Relaxed structures from a DFT study of these cases:
- an O vacancy with added F near the interface of amorphous SiO2 on amorphous InGaZnO4
- an O vacancy near the interface of amorphous SiO2 on amorphous InGaZnO4

They can include metastable forms and reference structures, such as a clean host or a free molecule. Learned potentials proposed many of the starting structures, and made any amorphous part.

A periodic cell (FGa20In20O150Si35Zn20, charge -1), relaxed in r2SCAN:
246
Lattice="11 0 0 0 11 0 0 0 26.3236" pbc="T T T"
O 6.865 4.531 0.007
Si 9.274 10.095 0.124
O 7.584 9.973 0.2
O 4.664 10.304 0.317
O 6.69 1.886 0.407
O 9.706 0.566 0.475
O 1.519 7.5 0.539
O 4.615 3.754 0.563
Zn 0.453 5.804 0.624
Zn 8.807 2.178 0.701
O 2.081 2.589 0.734
Ga 6.29 0.166 0.837
O 1.948 10.484 0.793
In 5.411 5.784 0.955
O 9.557 6.033 1.071
O 6.728 7.402 1.167
O 9.955 9.04 1.18
Ga 0.792 8.791 1.946
Zn 2.933 3.961 1.993
In 8.678 7.559 2.081
In 1.78 1.079 2.182
O 9.014 3.243 2.271
O 1.026 4.827 2.275
Zn 4.559 9.491 2.563
O 6.134 10.872 2.619
O 4.294 5.429 2.686
O 2.456 8.512 2.871
Ga 10.627 3.735 2.957
O 0.639 10.393 3.135
O 6.031 2.959 3.166
O 10.737 7.586 3.2
O 3.434 10.972 3.184
O 0.448 2.154 3.428
O 3.129 2.577 3.368
Zn 3.498 7.034 3.612
Zn 7.864 2.583 3.665
In 4.96 1.298 3.829
Ga 5.566 4.593 3.833
O 8.054 8.575 3.821
O 7.081 5.683 3.991
Zn 0.659 6.049 4.039
O 4.993 8.24 3.974
Ga 2.176 9.952 4.165
Zn 7.289 10.334 4.298
O 8.5 0.879 4.392
O 10.239 4.665 4.567
In 10.639 0.669 4.683
Zn 6.603 7.428 4.715
O 2.378 6.206 4.921
In 9.832 8.357 4.987
Ga 2.563 2.314 5.117
O 1.881 0.62 5.361
O 5.672 10.905 5.364
O 4.844 4.764 5.503
O 7.332 3.182 5.637
In 8.268 5.096 5.676
O 2.72 9.054 5.682
O 4.366 2.148 5.751
O 10.941 9.879 5.772
Zn 4.779 9.117 5.89
O 0.168 7.074 6.136
O 1.899 3.653 6.191
O 10.224 1.928 6.327
Zn 10.911 3.772 6.305
Ga 3.182 5.064 6.271
O 8.585 7.143 6.261
Ga 1.88 7.61 6.515
O 8.287 10.07 6.459
In 8.088 1.31 6.561
O 6.071 7.814 6.627
Ga 5.646 3.525 6.759
Ga 4.76 0.784 7.041
In 2.081 10.549 7.282
O 9.561 4.83 7.358
O 2.931 6.423 7.441
Ga 7.633 8.591 7.414
O 6.746 4.93 7.627
Zn 10.12 9.932 7.58
O 4.311 10.079 7.603
O 6.199 1.757 7.656
Ga 10.101 6.701 7.651
O 4.095 3.989 7.903
O 3.071 1.281 7.981
O 1.594 8.664 8.177
O 0.397 0.095 8.429
Zn 10.54 1.79 8.364
O 9.373 8.318 8.423
O 8.647 2.247 8.46
Ga 2.601 2.967 8.466
Zn 5.836 6.738 8.46
Ga 8.006 3.981 8.657
O 0.764 3.292 8.754
O 0.36 6.167 8.916
F 7.845 10.82 8.859
O 6.834 8.521 9.15
In 2.3 6.942 9.419
O 4.339 7.575 9.509
Ga 6.885 1.312 9.624
In 4.858 9.533 9.646
Ga 10.84 4.596 9.744
O 6.697 3.225 9.914
Zn 4.944 4.109 9.858
O 8.98 4.87 9.967
Zn 0.989 9.651 9.983
O 5.266 0.484 10.114
O 3.28 2.935 10.256
O 6.257 5.982 10.449
In 8.492 9.178 10.409
O 3.5 5.494 10.56
O 2.875 10.057 10.696
O 10.282 10.254 10.682
In 3.327 1.028 10.995
O 7.951 0.922 11.142
O 1.416 7.99 11.107
Ga 7.937 5.84 11.207
O 9.986 2.669 11.338
O 0.679 4.955 11.338
Ga 4.754 6.67 11.333
O 9.062 7.252 11.515
Ga 10.491 0.88 11.585
Zn 2.502 4.159 11.551
O 1.304 1.367 11.869
In 7.906 2.874 11.854
O 4.746 8.425 12.034
In 0.214 6.84 12.347
O 7.47 9.347 12.299
O 5.774 2.557 12.389
Zn 10.937 3.763 12.712
O 7.603 4.775 12.658
In 2.718 8.926 12.693
Zn 7.925 0.206 12.992
O 3.702 1.051 13.081
O 4.549 5.706 13.085
O 9.933 0.028 13.228
Zn 8.52 8.032 13.327
O 2.191 6.911 13.435
Ga 5.801 9.211 13.401
Si 5.216 1.514 13.546
O 2.398 4.2 13.455
O 6.048 0.093 13.595
O 10.296 5.447 13.623
O 10.409 8.392 13.59
O 1.36 10.195 13.809
In 1.785 1.473 13.943
O 8.269 2.066 13.886
In 5.933 4.207 13.928
Si 3.085 5.619 13.895
Si 10.775 9.897 14.052
O 10.916 2.541 14.175
O 6.84 7.941 14.391
O 4.119 9.245 14.462
O 5.236 2.456 14.835
Si 9.458 2.474 14.907
Si 9.781 5.4 15.155
O 6.322 5.452 15.448
O 8.723 6.611 15.423
O 9.099 3.97 15.456
O 3.406 5.653 15.487
Si 7.095 6.817 15.577
O 10.264 10.02 15.594
O 2.186 1.917 15.856
Si 4.089 9.68 16.041
O 0.064 5.579 16.12
O 9.631 1.508 16.195
O 5.37 10.628 16.285
O 2.756 10.456 16.517
O 7.874 10.67 16.645
Si 9.457 10.965 16.628
O 4.419 3.745 17.033
Si 3.616 5.127 17.002
O 6.72 7.449 17.025
O 4.265 8.426 17.034
Si 2.51 0.974 17.091
Si 6.486 0.184 17.294
O 6.343 1.793 17.431
Si 0.587 5.446 17.624
O 2.131 4.966 17.665
Si 5.314 7.496 17.833
Si 4.975 2.532 17.915
O 4.516 6.102 17.947
O 3.809 1.414 17.972
O 10.035 10.695 18.112
O 1.307 0.986 18.173
O 0.478 6.934 18.278
O 10.639 4.45 18.492
O 6.34 10.582 18.801
Si 10.977 0.667 18.994
O 10.096 1.992 19.299
O 5.726 8.076 19.306
O 5.314 3.101 19.407
O 2.507 8.031 19.606
Si 1.045 7.334 19.72
Si 10.372 3.499 19.77
Si 5.775 9.588 19.924
O 4.231 9.896 20.331
O 0.367 10.982 20.399
O 3.124 4.112 20.465
O 0.065 8.369 20.489
O 1.201 5.996 20.604
O 0.678 3.451 20.722
Si 4.699 3.859 20.669
O 9.13 4.035 20.69
O 5.344 5.334 20.9
Si 3.25 8.738 20.866
Si 1.741 4.577 21.125
Si 0.558 9.683 21.316
O 6.591 9.733 21.311
O 4.01 7.583 21.725
O 2.103 9.449 21.757
O 4.928 2.989 22.015
Si 5.02 6.379 22.089
Si 8.801 3.931 22.27
O 7.513 2.997 22.528
O 6.446 7 22.485
O 1.895 4.744 22.72
O 10.739 9.867 22.678
Si 6.655 10.341 22.828
O 5.997 0.818 22.901
O 8.507 5.397 22.945
O 8.883 8.032 22.87
Si 6.07 2.418 22.999
O 10.117 3.408 23.048
O 8.241 10.582 23.115
Si 7.85 6.854 23.229
O 4.375 5.535 23.343
Si 9.379 9.487 23.417
Si 2.916 5.07 23.915
O 6 9.386 23.942
O 5.755 2.897 24.517
Si 10.549 3.434 24.615
O 0.732 2.348 24.814
O 2.959 3.7 24.792
O 2.394 6.364 24.757
O 7.602 6.881 24.843
O 9.661 9.463 25.001
O 2.858 9.105 25.146
O 3.017 0.948 25.206
O 10.893 4.931 25.202
O 9.135 3.166 25.401
Si 2.231 2.39 25.452
In 8.706 5.265 25.732
In 6.235 8.406 25.695
Si 2.749 7.588 25.767
Si 3.107 10.495 25.989
Si 5.919 3.204 26.097
O 4.305 7.297 26.27

A periodic cell (FGa20In20O150Si35Zn20, net moment 1 μB), relaxed in r2SCAN:
246
Lattice="11 0 0 0 11 0 0 0 26.3236" pbc="T T T"
O 6.855 4.504 0.028
O 7.601 9.961 0.215
Si 9.294 10.08 0.151
O 4.693 10.286 0.209
O 6.684 1.858 0.44
O 9.742 0.545 0.525
O 4.599 3.719 0.558
Zn 0.411 5.778 0.62
O 1.515 7.458 0.551
Zn 8.802 2.146 0.652
O 2.054 2.535 0.713
Ga 6.275 0.124 0.834
O 1.957 10.42 0.781
In 5.396 5.777 0.921
O 9.514 6.031 1.046
O 6.649 7.44 1.175
O 9.967 9.013 1.198
Zn 2.939 3.906 1.929
In 8.613 7.562 2.029
Ga 0.823 8.71 1.95
In 1.741 1.001 2.14
O 9.03 3.207 2.242
O 1.014 4.761 2.252
O 4.269 5.394 2.649
O 6.12 10.826 2.628
Zn 4.658 9.407 2.765
Ga 10.661 3.628 2.923
O 2.54 8.453 2.881
O 3.43 10.928 3.123
O 6.025 2.934 3.154
O 10.789 7.51 3.167
O 0.644 10.282 3.188
O 3.091 2.543 3.345
O 0.444 2.046 3.432
Zn 7.842 2.468 3.553
Zn 3.541 6.964 3.637
In 4.908 1.294 3.756
Ga 5.558 4.589 3.781
O 8.065 8.596 3.771
O 7.077 5.642 3.887
Zn 0.674 5.965 3.993
Ga 2.228 9.904 4.14
O 5.068 8.106 4.155
O 8.505 0.856 4.374
Zn 7.237 10.3 4.387
O 10.335 4.501 4.582
In 10.633 0.594 4.721
O 2.366 6.155 4.931
Zn 6.779 7.365 4.869
In 9.848 8.309 4.9
Ga 2.543 2.279 5.093
O 5.425 10.842 5.293
O 1.874 0.572 5.364
In 8.389 4.939 5.416
O 4.843 4.799 5.462
O 4.378 2.193 5.699
O 7.313 3.137 5.66
O 2.691 9.021 5.694
O 8.585 6.945 5.948
O 10.751 9.851 5.895
Zn 4.782 8.994 5.978
O 0.15 7.015 6.075
O 1.897 3.592 6.231
Ga 3.182 5.032 6.271
O 10.218 1.806 6.441
Zn 10.909 3.634 6.419
O 7.869 10.148 6.359
In 8.115 1.274 6.543
Ga 1.854 7.542 6.458
Ga 5.62 3.525 6.675
Ga 4.72 0.719 6.899
O 6.162 7.813 6.855
O 9.462 4.748 7.34
In 2.113 10.515 7.285
O 2.995 6.449 7.418
Ga 9.98 6.615 7.492
O 6.151 1.656 7.608
Ga 7.547 8.854 7.607
O 4.301 10.039 7.648
O 6.604 4.886 7.673
Zn 10.419 9.64 7.811
O 3.103 1.264 7.894
O 4.029 3.964 7.852
O 1.477 8.626 8.121
O 9.209 8.145 8.278
Ga 2.512 2.908 8.36
Zn 5.716 6.625 8.373
Zn 10.397 1.581 8.51
O 8.49 2.241 8.509
O 0.58 0.062 8.616
Ga 7.977 4.044 8.595
O 0.65 3.215 8.697
F 8.918 10.749 8.688
O 0.343 6.165 8.774
O 6.875 9.152 9.328
Ga 6.705 1.508 9.417
In 2.289 6.968 9.362
O 4.351 7.621 9.506
Ga 10.826 4.634 9.604
Zn 4.817 4.125 9.749
In 4.818 9.607 9.714
O 6.592 3.319 9.929
O 8.979 4.805 9.982
Zn 1.066 9.717 10.095
O 5.244 0.6 10.189
O 3.174 2.939 10.182
O 6.342 6.177 10.388
O 3.511 5.513 10.538
In 8.511 9.465 10.576
O 2.909 10.125 10.802
O 7.708 0.773 10.892
O 10.403 10.259 10.956
In 3.308 1.113 11.104
O 1.452 7.975 11.078
Ga 7.976 5.888 11.174
O 0.573 4.913 11.285
Ga 4.794 6.714 11.284
O 9.796 2.409 11.381
Zn 2.404 4.194 11.463
O 9.067 7.322 11.53
In 7.774 2.813 11.793
Ga 10.682 0.84 11.879
O 1.36 1.594 12.01
O 4.792 8.462 12.041
In 0.197 6.875 12.33
O 5.772 2.546 12.409
O 7.566 9.484 12.492
Zn 10.638 3.79 12.571
O 7.623 4.748 12.583
In 2.756 8.9 12.75
O 4.592 5.717 13.048
O 3.694 1.134 13.184
O 9.978 0.042 13.446
Zn 7.99 0.206 13.386
O 2.492 4.148 13.408
O 2.206 6.845 13.391
Zn 8.545 8.012 13.381
Ga 5.819 9.231 13.448
Si 5.222 1.553 13.61
O 10.259 5.471 13.602
O 6.044 0.137 13.655
O 10.419 8.362 13.667
O 1.398 10.103 13.77
O 8.266 2.096 13.891
In 5.993 4.263 13.926
Si 3.144 5.6 13.868
In 1.956 2.068 14.033
O 10.886 2.67 14.11
Si 10.864 9.842 14.163
O 6.828 7.899 14.368
O 4.155 9.241 14.49
O 5.25 2.545 14.858
Si 9.473 2.516 14.916
Si 9.783 5.427 15.157
O 8.723 6.635 15.442
O 9.081 3.999 15.465
O 6.346 5.45 15.488
O 3.443 5.593 15.456
Si 7.092 6.831 15.6
O 10.371 9.969 15.713
O 2.131 2.091 16.011
O 9.715 1.506 16.149
O 0.08 5.599 16.097
Si 4.098 9.739 16.055
O 5.407 10.653 16.28
O 2.777 10.575 16.445
O 7.914 10.727 16.566
Si 9.514 10.977 16.648
Si 3.631 5.125 17.004
O 6.687 7.513 17.007
Si 2.509 1.035 17.143
O 4.45 3.757 17.086
O 4.233 8.509 17.083
Si 6.532 0.197 17.287
O 6.367 1.802 17.446
O 2.136 4.975 17.634
Si 0.601 5.485 17.613
Si 5.29 7.547 17.84
O 4.503 6.147 17.913
O 3.831 1.428 18.01
Si 5.006 2.539 17.963
O 1.319 0.94 18.231
O 0.536 6.98 18.249
O 9.994 10.751 18.165
O 10.626 4.517 18.481
O 6.417 10.556 18.774
Si 10.961 0.706 19.044
O 10.098 2.055 19.274
O 5.735 8.082 19.313
O 5.36 3.096 19.45
O 2.559 8.082 19.593
Si 1.102 7.375 19.698
Si 10.358 3.562 19.76
Si 5.829 9.598 19.924
O 4.293 9.933 20.34
O 3.125 4.073 20.437
O 0.302 0.034 20.465
O 0.114 8.403 20.466
O 1.269 6.027 20.565
O 0.665 3.499 20.701
Si 4.698 3.858 20.692
O 9.117 4.092 20.684
O 5.305 5.349 20.906
Si 3.288 8.787 20.866
Si 1.759 4.593 21.098
Si 0.574 9.708 21.329
O 6.667 9.74 21.293
O 4.015 7.619 21.738
O 2.136 9.521 21.729
O 4.912 3.002 22.047
Si 5.005 6.396 22.101
Si 8.792 3.956 22.266
O 7.501 3.024 22.51
O 6.445 6.995 22.478
O 1.905 4.744 22.694
O 10.778 9.817 22.709
Si 6.704 10.35 22.813
O 6.031 0.82 22.867
O 8.877 8.033 22.903
Si 6.077 2.417 22.999
O 10.111 3.411 23.022
O 8.504 5.404 22.988
O 8.286 10.595 23.121
Si 7.832 6.865 23.253
O 4.362 5.552 23.357
Si 9.402 9.482 23.44
Si 2.904 5.051 23.91
O 6.038 9.384 23.907
O 5.772 2.863 24.53
Si 10.528 3.413 24.592
O 0.706 2.322 24.791
O 2.94 3.67 24.775
O 2.349 6.324 24.76
O 7.557 6.88 24.863
O 9.684 9.467 25.023
O 2.835 9.065 25.124
O 2.981 0.909 25.181
O 10.866 4.9 25.204
Si 2.206 2.353 25.424
O 9.103 3.137 25.361
In 8.681 5.244 25.699
In 6.182 8.433 25.683
Si 2.727 7.553 25.753
Si 3.108 10.456 25.96
Si 5.916 3.172 26.109
O 4.285 7.261 26.229

A periodic cell (FGa20In20O150Si35Zn20, charge +1), relaxed in r2SCAN:
246
Lattice="11 0 0 0 11 0 0 0 26.3236" pbc="T T T"
O 6.862 4.487 0.023
Si 9.302 10.085 0.147
O 7.609 9.95 0.226
O 4.674 10.254 0.267
O 6.676 1.841 0.449
O 9.745 0.544 0.557
Zn 8.793 2.139 0.645
O 4.606 3.711 0.569
Zn 0.418 5.77 0.596
O 1.535 7.441 0.555
O 2.064 2.517 0.715
Ga 6.278 0.105 0.843
O 1.935 10.379 0.788
In 5.407 5.765 0.91
O 9.519 6.02 1.034
O 6.635 7.444 1.183
O 9.988 9.008 1.179
Zn 2.946 3.894 1.92
Ga 0.857 8.725 1.909
In 8.619 7.571 1.979
In 1.729 0.993 2.127
O 9.02 3.21 2.234
O 1.019 4.747 2.234
O 4.268 5.403 2.643
O 6.11 10.802 2.641
Zn 4.607 9.39 2.681
Ga 10.659 3.619 2.9
O 2.62 8.473 2.853
O 10.842 7.522 3.148
O 3.426 10.95 3.114
O 6.028 2.923 3.161
O 0.655 10.264 3.188
O 0.43 2.031 3.405
O 3.1 2.56 3.366
Zn 7.845 2.457 3.541
Zn 3.562 6.962 3.642
O 8.081 8.607 3.726
In 4.908 1.29 3.756
Ga 5.543 4.578 3.769
O 7.06 5.634 3.863
Zn 0.69 5.949 3.933
Ga 2.241 9.911 4.129
O 5.092 8.13 4.183
O 8.499 0.864 4.387
Zn 7.236 10.302 4.352
O 10.343 4.498 4.559
In 10.629 0.591 4.702
Zn 6.804 7.371 4.828
O 2.353 6.173 4.925
In 9.859 8.305 4.859
Ga 2.565 2.276 5.109
O 5.417 10.832 5.312
O 1.881 0.568 5.353
In 8.394 4.929 5.373
O 4.832 4.811 5.45
O 4.412 2.19 5.715
O 7.302 3.138 5.684
O 2.688 9.008 5.68
O 8.529 6.958 5.866
O 10.739 9.851 5.883
Zn 4.77 9.005 5.98
O 0.112 7.015 6.073
O 1.901 3.595 6.226
Ga 3.177 5.036 6.266
O 7.85 10.138 6.315
O 10.241 1.801 6.424
Zn 10.909 3.645 6.405
Ga 1.83 7.526 6.429
In 8.116 1.273 6.576
Ga 5.621 3.547 6.667
O 6.152 7.82 6.85
Ga 4.74 0.73 6.935
O 9.447 4.771 7.287
In 2.11 10.514 7.26
O 2.974 6.456 7.409
Ga 9.986 6.595 7.513
Ga 7.544 8.866 7.598
O 4.284 10.023 7.629
O 6.194 1.595 7.675
O 6.589 4.895 7.685
O 4.031 3.968 7.839
Zn 10.447 9.592 7.799
O 3.09 1.266 7.86
O 1.442 8.633 8.104
O 9.191 8.129 8.225
Ga 2.514 2.916 8.354
Zn 5.715 6.622 8.378
Zn 10.418 1.594 8.477
O 8.568 2.281 8.484
O 0.594 0.07 8.625
Ga 7.971 4.032 8.574
F 8.952 10.768 8.582
O 0.653 3.221 8.682
O 0.343 6.134 8.772
O 6.863 9.253 9.296
In 2.274 6.95 9.356
Ga 6.619 1.439 9.538
O 4.337 7.627 9.49
Ga 10.821 4.608 9.637
Zn 4.821 4.12 9.738
In 4.783 9.605 9.735
O 6.589 3.294 9.912
O 8.968 4.837 9.94
O 5.086 0.6 10.149
Zn 1.048 9.708 10.083
O 3.163 2.955 10.166
O 6.34 6.205 10.377
O 3.521 5.521 10.525
In 8.44 9.734 10.561
O 2.852 10.115 10.817
O 7.754 0.812 10.92
O 10.416 10.335 10.908
O 1.42 7.989 11.044
In 3.257 1.116 11.093
Ga 7.984 5.921 11.143
O 0.596 4.961 11.286
Ga 4.791 6.726 11.282
O 9.905 2.55 11.363
Zn 2.412 4.207 11.456
O 9.075 7.324 11.552
In 7.856 2.828 11.72
Ga 10.69 0.93 11.835
O 1.378 1.633 12.018
O 4.785 8.487 12.027
In 0.171 6.905 12.314
O 5.812 2.557 12.393
O 7.648 4.751 12.536
O 7.559 9.5 12.493
Zn 10.698 3.849 12.623
In 2.738 8.924 12.753
O 4.596 5.732 13.032
O 3.704 1.154 13.171
Zn 7.965 0.271 13.261
O 9.951 0.073 13.36
O 2.489 4.167 13.399
O 2.213 6.867 13.36
Zn 8.538 8.023 13.357
Ga 5.796 9.241 13.459
Si 5.231 1.561 13.575
O 10.284 5.503 13.62
O 10.412 8.405 13.639
O 6.048 0.147 13.654
O 1.377 10.16 13.742
O 8.274 2.113 13.855
In 6.043 4.302 13.866
Si 3.145 5.62 13.857
In 1.965 2.078 14.04
O 10.893 2.673 14.131
Si 10.838 9.892 14.121
O 6.819 7.911 14.343
O 4.136 9.262 14.485
O 5.284 2.588 14.803
Si 9.463 2.533 14.909
Si 9.777 5.449 15.164
O 9.053 4.022 15.429
O 3.438 5.613 15.443
O 8.716 6.663 15.425
O 6.346 5.463 15.456
Si 7.085 6.849 15.586
O 10.336 10.028 15.661
O 2.169 2.119 16.009
O 0.059 5.598 16.118
Si 4.079 9.751 16.06
O 9.668 1.537 16.153
O 5.391 10.66 16.276
O 2.761 10.593 16.447
Si 9.488 -0.001 16.641
O 7.895 10.726 16.579
Si 3.626 5.125 16.988
O 6.663 7.528 16.985
O 4.456 3.759 17.056
O 4.208 8.511 17.074
Si 2.507 1.055 17.15
Si 6.514 0.202 17.292
O 6.353 1.811 17.426
O 2.134 4.962 17.618
Si 0.599 5.475 17.627
Si 5.271 7.553 17.832
O 4.497 6.147 17.899
O 3.828 1.442 18.02
Si 5.003 2.555 17.962
O 10.002 10.754 18.141
O 1.303 0.984 18.217
O 0.543 6.967 18.265
O 10.628 4.501 18.489
O 6.389 10.574 18.781
Si 10.954 0.71 19.036
O 10.075 2.046 19.287
O 5.723 8.09 19.299
O 5.365 3.122 19.439
O 2.561 8.06 19.618
Si 1.1 7.36 19.718
Si 10.353 3.551 19.771
Si 5.812 9.6 19.925
O 4.278 9.93 20.346
O 0.315 0.022 20.441
O 3.122 4.069 20.428
O 0.111 8.393 20.476
O 1.256 6.01 20.585
O 0.665 3.478 20.704
Si 4.696 3.869 20.688
O 9.119 4.096 20.696
O 5.294 5.363 20.907
Si 3.283 8.782 20.885
Si 1.756 4.574 21.102
Si 0.571 9.706 21.324
O 6.652 9.726 21.295
O 2.127 9.515 21.743
O 4.022 7.629 21.767
O 4.915 3.012 22.043
Si 5.006 6.397 22.114
Si 8.796 3.948 22.276
O 7.501 3.024 22.522
O 6.451 6.983 22.496
O 1.913 4.71 22.699
O 10.764 9.838 22.696
O 6.016 0.82 22.849
Si 6.687 10.348 22.81
O 8.88 8.032 22.913
Si 6.072 2.415 22.994
O 10.116 3.393 23.023
O 8.515 5.393 23.02
O 8.267 10.593 23.122
Si 7.842 6.86 23.263
O 4.366 5.542 23.367
Si 9.396 9.491 23.433
Si 2.912 5.025 23.911
O 6.015 9.399 23.918
O 5.765 2.842 24.533
Si 10.536 3.388 24.59
O 0.713 2.297 24.795
O 2.952 3.644 24.78
O 2.347 6.293 24.768
O 7.568 6.88 24.876
O 9.689 9.493 25.015
O 2.84 9.043 25.125
O 2.983 0.88 25.203
O 10.873 4.876 25.203
Si 2.213 2.332 25.424
O 9.108 3.116 25.358
In 8.689 5.224 25.68
Si 2.738 7.527 25.745
In 6.188 8.418 25.671
Si 3.101 10.425 25.972
Si 5.916 3.157 26.108
O 4.298 7.242 26.215

A periodic cell (FGa20In20O150Si35Zn20, charge -1), relaxed in r2SCAN:
246
Lattice="11 0 0 0 11 0 0 0 26.3236" pbc="T T T"
O 6.847 4.518 -0.001
O 4.74 10.307 0.115
O 7.591 9.95 0.189
Si 9.28 10.052 0.155
O 6.705 1.865 0.42
O 9.73 0.522 0.506
O 1.472 7.473 0.524
O 4.609 3.705 0.552
Zn 0.402 5.769 0.624
Zn 8.819 2.135 0.665
O 2.079 2.533 0.71
O 2.014 10.466 0.748
Ga 6.285 0.134 0.806
In 5.372 5.768 0.915
O 9.499 6.029 1.028
O 6.615 7.437 1.18
O 9.922 8.985 1.217
Zn 2.918 3.887 1.959
Ga 0.74 8.639 1.997
In 1.762 0.976 2.139
In 8.575 7.516 2.063
O 9.004 3.215 2.238
O 1.005 4.753 2.245
O 4.25 5.362 2.643
O 6.164 10.852 2.605
Ga 10.651 3.61 2.908
O 2.413 8.357 2.912
Zn 4.825 9.408 2.899
O 6.017 2.915 3.138
O 3.477 10.832 3.102
O 10.69 7.458 3.183
O 0.639 10.258 3.158
O 0.401 2.003 3.351
O 3.072 2.479 3.351
Zn 7.835 2.45 3.566
Zn 3.505 6.933 3.615
In 4.905 1.272 3.744
Ga 5.559 4.57 3.772
O 8.019 8.596 3.774
O 7.078 5.622 3.852
Zn 0.634 5.951 4.042
Ga 2.229 9.849 4.106
O 5.051 8.028 4.183
O 8.515 0.852 4.386
Zn 7.258 10.31 4.427
O 10.334 4.461 4.57
In 10.645 0.577 4.701
O 2.355 6.123 4.932
Zn 6.778 7.327 4.902
In 9.799 8.311 4.927
Ga 2.58 2.24 5.139
O 1.883 0.536 5.308
O 5.411 10.795 5.272
In 8.391 4.903 5.397
O 4.85 4.785 5.453
O 4.427 2.175 5.68
O 7.311 3.107 5.65
O 2.693 8.989 5.677
O 8.554 6.909 5.902
O 10.759 9.835 5.886
O 0.134 6.988 6.05
Zn 4.766 8.955 6.011
O 1.905 3.584 6.208
Ga 3.192 5.017 6.274
O 10.269 1.776 6.417
Zn 10.918 3.612 6.439
Ga 1.844 7.514 6.444
O 7.868 10.136 6.354
In 8.153 1.261 6.593
Ga 5.635 3.512 6.676
Ga 4.74 0.701 6.905
O 6.163 7.809 6.888
O 9.468 4.739 7.298
In 2.105 10.494 7.251
O 2.998 6.437 7.416
Ga 9.983 6.576 7.487
O 6.172 1.617 7.641
Ga 7.55 8.863 7.629
O 4.268 10.031 7.638
O 6.618 4.88 7.651
O 3.065 1.286 7.765
O 4.037 3.947 7.841
Zn 10.476 9.566 7.826
O 1.456 8.594 8.08
O 9.205 8.114 8.212
Ga 2.514 2.897 8.365
Zn 5.732 6.608 8.393
Zn 10.428 1.562 8.506
O 8.567 2.271 8.466
O 0.614 0.036 8.623
Ga 7.974 4.013 8.583
F 8.978 10.759 8.595
O 0.657 3.213 8.687
O 0.349 6.125 8.759
O 6.858 9.27 9.314
In 2.272 6.962 9.361
Ga 6.572 1.463 9.517
O 4.34 7.628 9.508
Ga 10.824 4.61 9.633
In 4.768 9.618 9.723
Zn 4.799 4.112 9.756
O 6.569 3.314 9.897
O 8.974 4.819 9.94
O 5.024 0.628 10.093
Zn 1.034 9.743 10.149
O 3.142 2.941 10.177
O 6.357 6.207 10.383
O 3.527 5.513 10.541
In 8.405 9.852 10.582
O 7.687 0.84 10.87
O 2.861 10.116 10.867
O 10.389 10.366 10.965
O 1.426 7.976 11.059
In 3.262 1.118 11.15
Ga 7.993 5.881 11.162
O 0.589 4.951 11.293
Ga 4.803 6.726 11.282
O 9.87 2.533 11.414
Zn 2.398 4.205 11.465
O 9.104 7.255 11.583
In 7.811 2.775 11.742
Ga 10.676 0.935 11.904
O 4.798 8.475 12.045
O 1.373 1.636 12.06
In 0.167 6.896 12.319
O 5.777 2.551 12.402
O 7.642 4.712 12.549
O 7.564 9.519 12.507
Zn 10.647 3.852 12.628
In 2.749 8.907 12.755
O 4.611 5.735 13.051
O 3.693 1.157 13.225
Zn 8.547 8.034 13.319
Zn 7.979 0.25 13.393
O 2.509 4.169 13.416
O 2.219 6.862 13.386
Ga 5.828 9.248 13.449
O 9.982 0.086 13.462
Si 5.228 1.577 13.615
O 10.279 5.501 13.65
O 6.038 0.154 13.684
O 10.417 8.396 13.671
O 1.405 10.119 13.787
O 8.28 2.124 13.911
In 6.038 4.268 13.894
Si 3.163 5.622 13.866
In 1.969 2.109 14.069
O 10.906 2.7 14.167
Si 10.865 9.873 14.161
O 6.851 7.918 14.364
O 4.162 9.247 14.5
Si 9.48 2.54 14.941
O 5.275 2.574 14.86
Si 9.787 5.449 15.192
O 9.085 4.02 15.5
O 6.355 5.468 15.464
O 3.444 5.614 15.461
O 8.734 6.651 15.5
Si 7.103 6.849 15.593
O 10.388 10 15.722
O 2.138 2.12 16.053
O 0.092 5.612 16.125
Si 4.099 9.75 16.058
O 9.707 1.532 16.184
O 5.411 10.655 16.299
O 2.786 10.597 16.457
O 7.925 10.728 16.578
Si 9.523 10.994 16.655
Si 3.641 5.136 17.001
O 6.675 7.532 16.997
O 4.463 3.77 17.09
O 4.217 8.522 17.095
Si 2.52 1.05 17.166
Si 6.544 0.204 17.289
O 6.381 1.81 17.445
O 2.152 4.98 17.649
Si 0.619 5.496 17.631
Si 5.286 7.561 17.835
O 4.508 6.158 17.918
O 3.847 1.441 18.03
Si 5.023 2.551 17.96
O 10.002 10.762 18.175
O 1.339 0.941 18.267
O 0.561 6.993 18.265
O 10.642 4.534 18.505
O 6.432 10.574 18.782
Si 10.968 0.712 19.058
O 10.108 2.065 19.29
O 5.736 8.096 19.31
O 5.388 3.11 19.446
O 2.581 8.109 19.606
Si 1.133 7.385 19.709
Si 10.364 3.573 19.774
Si 5.848 9.607 19.924
O 3.127 4.028 20.428
O 4.319 9.953 20.362
O 0.29 0.035 20.483
O 0.14 8.398 20.489
O 1.32 6.03 20.561
O 0.665 3.51 20.722
Si 4.704 3.852 20.686
O 9.122 4.105 20.697
O 5.273 5.357 20.901
Si 3.308 8.811 20.88
Si 1.781 4.588 21.097
Si 0.585 9.713 21.345
O 6.702 9.738 21.284
O 2.152 9.549 21.737
O 4.027 7.64 21.753
O 4.93 2.997 22.04
Si 5.01 6.405 22.102
Si 8.8 3.955 22.279
O 6.467 6.981 22.443
O 7.514 3.014 22.509
O 1.934 4.748 22.688
O 10.793 9.806 22.728
Si 6.721 10.337 22.809
O 6.048 0.809 22.86
O 8.891 8.019 22.901
Si 6.088 2.407 22.995
O 10.12 3.408 23.028
O 8.503 5.394 23.018
O 8.301 10.581 23.135
Si 7.831 6.866 23.259
O 4.378 5.57 23.369
Si 9.415 9.464 23.454
Si 2.913 5.077 23.914
O 6.05 9.352 23.878
O 5.775 2.855 24.52
Si 10.541 3.415 24.599
O 2.341 6.359 24.733
O 0.729 2.334 24.788
O 2.949 3.703 24.785
O 7.538 6.891 24.861
O 9.693 9.43 25.035
O 3.015 0.941 25.135
O 2.841 9.082 25.105
O 10.873 4.908 25.194
Si 2.231 2.37 25.423
O 9.121 3.132 25.371
In 8.678 5.245 25.683
Si 2.702 7.579 25.749
In 6.147 8.444 25.689
Si 3.141 10.486 25.922
Si 5.926 3.172 26.1
O 4.255 7.266 26.238
